Relaxed structures: Ti(0001) on C-ended Ti3AlC(111) (antiperovskite structure)

The metal film is strained to fit the substrate, and the learned potential PET-MAD placed it. DFT then relaxed the substrate's upper half and the film's two nearest planes, with the rest of the film rigid.

The strained film alone (52 Ti atoms), relaxed in r2SCAN+rVV10:
52
Lattice="0 10.1908 0 -8.8255 -5.0954 0 0 0 27.9277" pbc="T T F"
Ti -2.241 2.328 15.077
Ti -5.694 5.852 15.093
Ti -0.917 7.078 15.066
Ti -6.284 -1.629 15.43
Ti -4.303 0.455 15.419
Ti -7.089 1.131 15.423
Ti -8.371 -3.556 15.488
Ti -1.59 -0.386 15.497
Ti -4.925 3.134 15.483
Ti -7.724 3.896 15.488
Ti -0.273 4.348 15.487
Ti -2.947 5.081 15.495
Ti -3.644 7.767 15.502
Ti -6.728 -3.183 17.611
Ti -2.724 0.845 17.62
Ti -8.213 2.3 17.62
Ti -0.737 2.719 17.624
Ti -3.313 3.454 17.637
Ti -6.095 4.349 17.629
Ti -1.353 5.577 17.637
Ti -4.171 6.214 17.643
Ti -2.005 8.174 17.623
Ti -4.71 -1.133 17.659
Ti -7.445 -0.474 17.662
Ti -5.51 1.561 17.661
Ti -0.003 10.177 17.736
Ti -8.379 -3.543 20.114
Ti -6.342 -1.583 20.114
Ti -1.59 -0.407 20.114
Ti -4.305 0.377 20.114
Ti -7.021 1.161 20.114
Ti -2.269 2.337 20.114
Ti -4.984 3.121 20.114
Ti -7.7 3.905 20.114
Ti -0.232 4.296 20.114
Ti -2.948 5.08 20.114
Ti -5.663 5.864 20.114
Ti -0.911 7.04 20.114
Ti -3.627 7.824 20.114
Ti -6.795 -3.151 22.427
Ti -4.758 -1.191 22.427
Ti -7.474 -0.407 22.427
Ti -2.721 0.769 22.427
Ti -5.437 1.553 22.427
Ti -8.152 2.337 22.427
Ti -0.685 2.729 22.427
Ti -3.4 3.513 22.427
Ti -6.116 4.296 22.427
Ti -1.364 5.472 22.427
Ti -4.079 6.256 22.427
Ti -2.042 8.216 22.427
Ti -0.006 10.176 22.427

The substrate's slab alone (12 Al, 12 C and 36 Ti atoms), relaxed in r2SCAN+rVV10:
60
Lattice="0 10.1908 0 -8.8255 -5.0954 0 0 0 27.9277" pbc="T T F"
Al -5.885 -3.397 5.5
Al -2.943 1.698 5.5
Al -0.001 6.793 5.5
Ti -7.341 -0.841 5.651
Ti -4.43 -0.841 5.651
Ti -1.457 -0.841 5.651
Ti -5.885 1.68 5.652
Ti -0.001 1.68 5.652
Ti -7.371 4.254 5.651
Ti -4.399 4.254 5.651
Ti -1.488 4.254 5.651
Ti -2.943 6.775 5.652
C -2.942 -1.698 6.771
C -5.884 3.397 6.771
C -0.001 3.397 6.771
Ti -7.356 -2.546 7.992
Ti -4.41 -2.547 7.993
Al -5.884 -0.001 7.977
Ti -2.941 -0.003 7.992
Al 0 -0.001 7.977
Ti -7.352 2.549 7.993
Ti -4.415 2.549 7.992
Ti -1.468 2.549 7.993
Ti -5.883 5.093 7.992
Al -2.942 5.095 7.977
Ti 0 5.093 7.992
Ti -1.473 7.644 7.992
C -5.884 -3.397 9.193
C -2.942 1.698 9.193
C 0 6.794 9.193
Ti -7.367 -4.253 10.382
Ti -5.884 -1.685 10.382
Al -2.942 -1.699 10.403
Ti -7.343 0.842 10.382
Ti -4.425 0.842 10.382
Ti -1.459 0.842 10.382
Al -5.884 3.397 10.403
Ti -2.942 3.41 10.382
Al 0 3.397 10.403
Ti -4.401 5.938 10.382
Ti -1.483 5.938 10.382
Ti 0 8.506 10.382
C -5.884 0 11.637
C 0 0 11.637
C -2.942 5.095 11.637
Al -5.884 -3.397 12.724
Al -2.942 1.698 12.724
Al 0 6.794 12.724
Ti -7.362 -0.854 12.861
Ti -4.407 -0.854 12.862
Ti -1.478 -0.854 12.861
Ti -5.884 1.705 12.862
Ti 0 1.705 12.862
Ti -7.349 4.242 12.862
Ti -4.42 4.242 12.861
Ti -1.465 4.242 12.862
Ti -2.942 6.801 12.862
C -2.942 -1.699 13.809
C -5.884 3.396 13.809
C -0.001 3.396 13.809

The strained film alone (52 Ti atoms), relaxed in r2SCAN+rVV10:
52
Lattice="0 10.1908 0 -8.8255 -5.0954 0 0 0 27.9277" pbc="T T F"
Ti -7.951 -3.851 15.971
Ti -5.915 -1.891 15.971
Ti -8.63 -1.107 15.971
Ti -3.878 0.068 15.971
Ti -6.594 0.852 15.971
Ti -1.841 2.028 15.971
Ti -4.557 2.812 15.971
Ti -7.272 3.596 15.971
Ti -2.52 4.772 15.971
Ti -5.236 5.556 15.971
Ti -0.484 6.732 15.971
Ti -3.199 7.516 15.971
Ti -1.163 9.475 15.971
Ti -6.359 -3.455 18.204
Ti -4.322 -1.495 18.204
Ti -7.038 -0.712 18.204
Ti -2.286 0.464 18.204
Ti -5.001 1.248 18.204
Ti -7.717 2.032 18.204
Ti -0.249 2.424 18.204
Ti -2.965 3.208 18.204
Ti -5.68 3.992 18.204
Ti -8.396 4.776 18.204
Ti -0.928 5.168 18.204
Ti -3.643 5.952 18.204
Ti -1.607 7.911 18.204
Ti -7.944 -3.85 20.658
Ti -5.908 -1.891 20.658
Ti -8.623 -1.107 20.658
Ti -3.871 0.069 20.658
Ti -6.587 0.853 20.658
Ti -1.834 2.029 20.658
Ti -4.55 2.813 20.658
Ti -7.266 3.597 20.658
Ti -2.513 4.773 20.658
Ti -5.229 5.557 20.658
Ti -0.477 6.732 20.658
Ti -3.192 7.516 20.658
Ti -1.156 9.476 20.658
Ti -6.36 -3.458 22.971
Ti -4.324 -1.499 22.971
Ti -7.039 -0.715 22.971
Ti -2.287 0.461 22.971
Ti -5.003 1.245 22.971
Ti -7.718 2.029 22.971
Ti -0.25 2.421 22.971
Ti -2.966 3.205 22.971
Ti -5.681 3.989 22.971
Ti -8.397 4.773 22.971
Ti -0.929 5.165 22.971
Ti -3.645 5.949 22.971
Ti -1.608 7.908 22.971
